Relaxed structures: Fm-3m Tl2PtCl6(110) on P41212 SiO2(100)

1 cell of Tl2PtCl6(110) on 2 of SiO2(100), with [1-10] along [001]; the film is strained by +2.2% and +0.0% in the plane and −0.6% along its normal. The learned potential PET-MAD placed the film on the substrate, for up to three pairs of terminations. DFT then relaxed up to 6 Å on each side of the interface, with the rest of the substrate held and the rest of the film rigid, and the same atoms of each slab alone.

The interface (36 Cl, 64 O, 6 Pt, 32 Si and 12 Tl atoms), relaxed in r2SCAN+rVV10:
150
Lattice="0 6.8552 0 -9.9073 0 0 0 0 53.76" pbc="T T F"
O -8.771 3.572 6.658
O -3.817 3.572 6.658
O -9.279 6.293 7.138
O -4.325 6.293 7.138
O -6.868 5.474 7.217
O -1.915 5.474 7.217
Si -8.415 4.84 7.421
Si -3.462 4.84 7.421
Si -5.82 6.593 7.463
Si -0.867 6.593 7.463
O -6.242 1.179 7.929
O -1.288 1.179 7.929
O -8.565 4.765 9.078
O -3.611 4.765 9.078
Si -6.471 1.758 9.454
Si -1.517 1.758 9.454
O -8.001 2.177 9.65
O -3.048 2.177 9.65
O -5.515 3.012 9.737
O -0.561 3.012 9.737
Si -8.929 3.47 9.96
Si -3.975 3.47 9.96
O -6.112 0.462 10.362
O -1.158 0.462 10.362
O -8.733 3.877 11.51
O -3.779 3.877 11.51
Si -5.918 0 11.905
Si -0.964 0 11.905
O -9.338 6.405 12.115
O -4.385 6.405 12.115
O -6.862 5.591 12.243
O -1.908 5.591 12.243
Si -8.395 5.141 12.453
Si -3.441 5.141 12.453
O -6.256 1.264 12.849
O -1.303 1.264 12.849
O -8.605 4.691 13.986
O -3.651 4.691 13.986
Si -6.466 1.714 14.382
Si -1.513 1.714 14.382
O -7.999 2.164 14.592
O -3.046 2.164 14.592
O -5.523 2.978 14.72
O -0.569 2.978 14.72
Si -8.943 3.428 14.93
Si -3.989 3.428 14.93
O -6.128 0.45 15.325
O -1.174 0.45 15.325
O -8.733 3.877 16.463
O -3.779 3.877 16.463
Si -5.918 0 16.859
Si -0.964 0 16.859
O -9.338 6.405 17.069
O -4.385 6.405 17.069
O -6.862 5.591 17.197
O -1.908 5.591 17.197
Si -8.395 5.141 17.407
Si -3.441 5.141 17.407
O -6.256 1.264 17.802
O -1.303 1.264 17.802
O -8.605 4.691 18.94
O -3.651 4.691 18.94
Si -6.466 1.714 19.336
Si -1.513 1.714 19.336
O -7.999 2.164 19.546
O -3.046 2.164 19.546
O -5.523 2.978 19.674
O -0.569 2.978 19.674
Si -8.943 3.428 19.884
Si -3.989 3.428 19.884
O -6.134 0.456 20.294
O -1.173 0.463 20.286
O -8.703 3.879 21.401
O -3.778 3.881 21.43
Si -5.91 0.017 21.837
Si -0.916 0.024 21.821
O -9.279 6.433 21.953
O -4.35 6.436 21.983
O -1.85 5.58 22.105
O -6.825 5.58 22.182
Si -8.377 5.152 22.333
Si -3.388 5.198 22.3
O -1.265 1.243 22.801
O -6.212 1.271 22.789
O -8.73 4.664 23.823
O -3.619 4.685 23.847
Si -4.058 3.243 24.295
Si -1.466 1.474 24.424
Si -6.466 1.558 24.398
O -7.975 2.181 24.439
O -3.031 2.108 24.479
O -5.564 2.996 24.588
O -0.591 2.841 24.73
Si -8.996 3.361 24.72
O -1.345 0.228 25.328
O -6.059 0.418 25.357
Cl -8.638 4.364 26.549
Cl -8.747 0.944 27.141
Tl -1.535 6.547 27.778
Tl -5.987 6.608 27.779
Pt -8.714 2.879 28.425
Cl -6.38 2.868 28.393
Cl -1.138 2.921 28.368
Cl -8.699 4.812 29.711
Cl -3.764 1.25 30.022
Cl -3.76 4.788 30.045
Cl -8.738 1.58 30.276
Tl -1.377 3.097 31.747
Cl -6.093 6.458 31.672
Pt -3.764 6.458 31.669
Cl -1.435 6.472 31.68
Tl -6.16 3.095 31.753
Cl -3.781 1.263 33.315
Cl -3.753 4.81 33.326
Cl -8.703 1.376 33.452
Cl -8.73 4.686 33.45
Pt -8.716 3.031 35.09
Cl -6.379 3.007 35.093
Cl -1.145 3.039 35.086
Tl -6.243 6.451 35.089
Tl -1.29 6.462 35.088
Cl -8.707 1.383 36.735
Cl -8.735 4.691 36.724
Cl -3.776 1.258 36.86
Cl -3.749 4.804 36.861
Tl -6.244 3.035 38.498
Tl -1.289 3.024 38.498
Cl -1.425 6.435 38.502
Cl -6.098 6.467 38.495
Pt -3.763 6.458 38.499
Cl -3.781 1.263 40.134
Cl -3.753 4.81 40.145
Cl -8.703 1.376 40.271
Cl -8.73 4.686 40.269
Pt -8.718 3.031 41.916
Cl -6.383 3.04 41.912
Cl -1.145 3.017 41.908
Tl -6.236 6.459 41.922
Tl -1.293 6.46 41.923
Cl -8.714 1.378 43.565
Cl -8.732 4.686 43.565
Cl -3.767 1.247 43.701
Cl -3.762 4.811 43.703
Tl -6.125 3.038 45.325
Tl -1.408 3.03 45.33
Cl -6.104 6.455 45.345
Pt -3.769 6.457 45.373
Cl -1.431 6.457 45.363
Cl -3.778 1.257 47.003
Cl -3.775 4.801 47.002

The strained slab of Fm-3m Tl2PtCl6(110) alone (36 Cl, 6 Pt and 12 Tl atoms), relaxed in r2SCAN+rVV10:
54
Lattice="0 6.8552 0 -9.9073 0 0 0 0 33.6" pbc="T T F"
Cl -8.714 1.383 6.708
Cl -8.717 4.716 6.707
Cl -1.138 3.047 8.342
Pt -8.714 3.05 8.315
Cl -6.384 3.053 8.339
Tl -6.496 6.478 8.414
Tl -1.024 6.481 8.415
Cl -3.767 1.265 10.028
Cl -8.711 1.395 9.976
Cl -8.716 4.706 9.975
Cl -3.751 4.831 10.038
Tl -6.198 3.05 11.683
Tl -1.32 3.055 11.683
Cl -6.088 6.468 11.69
Pt -3.759 6.48 11.679
Cl -1.431 6.493 11.691
Cl -3.774 1.285 13.32
Cl -3.745 4.832 13.332
Cl -8.695 1.397 13.457
Cl -8.722 4.707 13.456
Cl -6.371 3.028 15.099
Pt -8.709 3.052 15.096
Cl -1.137 3.061 15.092
Tl -6.235 6.473 15.095
Tl -1.283 6.484 15.094
Cl -8.699 1.404 16.741
Cl -8.727 4.712 16.73
Cl -3.769 1.279 16.866
Cl -3.741 4.825 16.867
Tl -1.281 3.045 18.504
Tl -6.236 3.056 18.503
Cl -6.091 6.488 18.501
Pt -3.755 6.48 18.505
Cl -1.417 6.456 18.508
Cl -3.774 1.285 20.139
Cl -3.745 4.832 20.151
Cl -8.695 1.397 20.276
Cl -8.722 4.707 20.275
Cl -1.137 3.038 21.914
Pt -8.71 3.052 21.922
Cl -6.376 3.061 21.918
Tl -6.229 6.481 21.927
Tl -1.285 6.481 21.929
Cl -8.707 1.4 23.571
Cl -8.724 4.707 23.571
Cl -3.76 1.268 23.707
Cl -3.755 4.832 23.709
Tl -6.118 3.059 25.331
Tl -1.401 3.051 25.335
Cl -6.097 6.476 25.351
Pt -3.761 6.478 25.378
Cl -1.423 6.478 25.369
Cl -3.771 1.278 27.008
Cl -3.767 4.822 27.007

The interface (36 Cl, 64 O, 6 Pt, 32 Si and 12 Tl atoms), relaxed in r2SCAN+rVV10:
150
Lattice="0 6.8552 0 -9.9073 0 0 0 0 56" pbc="T T F"
O -6.232 0.324 6.963
O -1.278 0.324 6.963
Si -5.951 0.175 8.44
Si -0.997 0.175 8.44
O -9.335 6.581 8.91
O -4.381 6.581 8.91
O -6.78 5.717 9.223
O -1.826 5.717 9.223
O -6.258 1.395 9.51
O -1.304 1.395 9.51
Si -8.303 5.606 9.515
Si -3.35 5.606 9.515
O -8.747 4.533 10.563
O -3.793 4.533 10.563
Si -6.527 1.703 11.048
Si -1.573 1.703 11.048
O -8.092 2.079 11.283
O -3.138 2.079 11.283
O -5.633 2.967 11.528
O -0.68 2.967 11.528
Si -9.031 3.332 11.639
Si -4.078 3.332 11.639
O -6.164 0.414 11.962
O -1.21 0.414 11.962
O -8.733 3.877 13.113
O -3.779 3.877 13.113
Si -5.918 0 13.509
Si -0.964 0 13.509
O -9.338 6.405 13.719
O -4.385 6.405 13.719
O -6.862 5.591 13.847
O -1.908 5.591 13.847
Si -8.395 5.141 14.057
Si -3.441 5.141 14.057
O -6.256 1.264 14.452
O -1.303 1.264 14.452
O -8.605 4.691 15.59
O -3.651 4.691 15.59
Si -6.466 1.714 15.985
Si -1.513 1.714 15.985
O -7.999 2.164 16.195
O -3.046 2.164 16.195
O -5.523 2.978 16.323
O -0.569 2.978 16.323
Si -8.943 3.428 16.534
Si -3.989 3.428 16.534
O -6.128 0.45 16.929
O -1.174 0.45 16.929
O -8.733 3.877 18.067
O -3.779 3.877 18.067
Si -5.918 0 18.462
Si -0.964 0 18.462
O -9.338 6.405 18.672
O -4.385 6.405 18.672
O -6.862 5.591 18.8
O -1.908 5.591 18.8
Si -8.395 5.141 19.01
Si -3.441 5.141 19.01
O -6.256 1.264 19.406
O -1.303 1.264 19.406
O -8.605 4.691 20.544
O -3.651 4.691 20.544
Si -6.466 1.714 20.939
Si -1.513 1.714 20.939
O -7.999 2.164 21.149
O -3.046 2.164 21.149
O -5.523 2.978 21.277
O -0.569 2.978 21.277
Si -8.943 3.428 21.487
Si -3.989 3.428 21.487
O -6.146 0.45 21.883
O -1.179 0.537 21.977
O -3.749 3.759 23.042
O -8.706 3.91 23.003
O -4.242 6.266 23.341
Si -5.775 6.708 23.326
O -1.751 5.428 23.548
Si -0.928 6.816 23.463
O -9.251 6.495 23.562
O -6.797 5.538 23.732
Si -3.288 5.065 23.878
Si -8.379 5.187 23.946
O -5.862 1.051 24.429
O -1.426 0.951 24.644
Si -6.409 2.197 25.326
O -3.457 4.837 25.437
O -7.954 2.278 25.456
O -8.671 4.791 25.46
O -5.435 3.243 25.884
Si -1.562 1.779 26.038
O -0.439 2.902 26.084
O -3.032 2.37 26.213
Si -8.831 3.436 26.374
Si -3.943 3.72 26.531
Cl -1.262 0.301 27.545
O -8.242 3.536 27.788
O -4.145 4.275 27.942
Cl -1.392 3.333 28.985
Cl -3.722 1.148 29.865
Pt -1.395 1.242 29.968
Tl -8.523 4.389 30.022
Cl -8.977 1.199 30.083
Tl -4.038 4.407 30.294
Cl -1.388 6.047 31.055
Cl -1.497 2.241 31.994
Cl -6.396 2.7 32.017
Cl -6.38 6.086 32.032
Tl -8.825 0.902 33.571
Cl -8.754 4.384 33.603
Pt -6.421 4.383 33.628
Tl -4.043 0.906 33.65
Cl -4.09 4.364 33.727
Cl -6.461 2.732 35.264
Cl -6.433 6.041 35.253
Cl -1.484 2.608 35.388
Cl -1.512 6.153 35.39
Cl -3.836 0.929 37.031
Cl -9.069 0.961 37.024
Pt -1.498 0.953 37.028
Tl -8.924 4.385 37.026
Tl -3.972 4.373 37.027
Cl -1.479 2.613 38.662
Cl -1.508 6.16 38.673
Cl -6.465 2.726 38.799
Cl -6.438 6.035 38.798
Tl -8.925 0.946 40.436
Tl -3.97 0.957 40.436
Cl -8.789 4.357 40.44
Pt -6.451 4.38 40.437
Cl -4.116 4.389 40.433
Cl -6.461 2.732 42.083
Cl -6.433 6.041 42.072
Cl -1.484 2.608 42.207
Cl -1.512 6.153 42.209
Cl -9.069 0.939 43.846
Cl -3.831 0.962 43.85
Pt -1.496 0.953 43.854
Tl -8.922 4.382 43.861
Tl -3.978 4.382 43.86
Cl -1.483 2.608 45.503
Cl -1.5 6.156 45.503
Cl -6.452 2.733 45.641
Cl -6.447 6.024 45.639
Tl -8.806 0.952 47.268
Tl -4.089 0.96 47.263
Cl -8.783 4.379 47.301
Pt -6.445 4.379 47.311
Cl -4.11 4.377 47.283
Cl -6.439 2.723 48.94
Cl -6.436 6.034 48.941
